Relaxed surfaces of ThMo2O8 (I4/m)

Miller indices refer to the conventional cell with roughly a = 6.5 Å, c = 28.6 Å. A slab's termination, or an adsorbate's site, needn't be the most stable one. Unless it was free, the lattice is the bulk crystal's, which may come from another functional.

A (103) slab (12 Mo, 48 O and 6 Th atoms), relaxed in r2SCAN:
66
Lattice="6.526 0 0 -3.263 17.3413 0 0 0 27.1149" pbc="T T F"
O 0.079 4.39 7.576
O 3.432 10.142 7.625
O -0.131 15.868 7.597
Mo -0.036 4.399 9.253
Mo 3.213 10.172 9.29
Mo 0.04 15.925 9.267
O 1.769 11.207 9.631
O 1.462 16.984 9.638
O 5.01 5.343 9.699
O -0.204 2.686 9.796
O 2.929 8.469 9.833
O 0.321 14.237 9.845
O 1.459 5.201 9.899
O -1.489 16.624 9.948
O -1.812 10.884 10.021
Th -0.003 0.547 10.813
Th 3.271 6.373 10.847
Th 0.006 12.124 10.853
O 1.979 1.831 11.22
O -1.945 13.512 11.238
O -1.327 7.766 11.262
O 2.81 15.703 11.746
O 3.488 4.178 11.8
O 0.462 9.948 11.767
O 4.725 1.551 11.971
O 1.373 7.222 12.031
O 1.88 12.982 12.034
Mo 3.249 2.489 12.232
Mo 3.258 14.074 12.241
Mo 0.007 8.319 12.26
O 0.489 0.556 13.158
O 3.755 6.51 13.191
O -0.516 12.145 13.183
O 2.771 2.386 13.924
O 3.779 14.092 13.932
O -0.489 8.34 13.957
Mo -0.007 0.577 14.855
Mo 3.277 6.407 14.883
Mo 0.005 12.163 14.874
O 5.153 1.673 15.084
O 1.801 7.345 15.144
O 1.383 13.255 15.081
O 3.038 4.718 15.315
O 2.801 16.289 15.347
O 0.453 10.534 15.369
O 1.327 1.13 15.853
O 4.547 7.065 15.895
O -1.318 12.725 15.877
Th 3.255 2.522 16.268
Th 0.003 8.348 16.302
Th 3.257 14.113 16.262
O -1.451 15.353 17.094
O 5.067 3.695 17.216
O -1.774 9.613 17.167
O 3.596 0.427 17.282
O 0.204 6.21 17.319
O 2.942 12.001 17.27
O 1.516 3.553 17.416
O 1.801 9.253 17.477
O 1.494 15.031 17.484
Mo 3.223 10.312 17.848
Mo 0.05 16.065 17.824
Mo 0.036 4.496 17.862
O -0.079 4.505 19.539
O 3.394 10.369 19.518
O -0.169 16.095 19.49
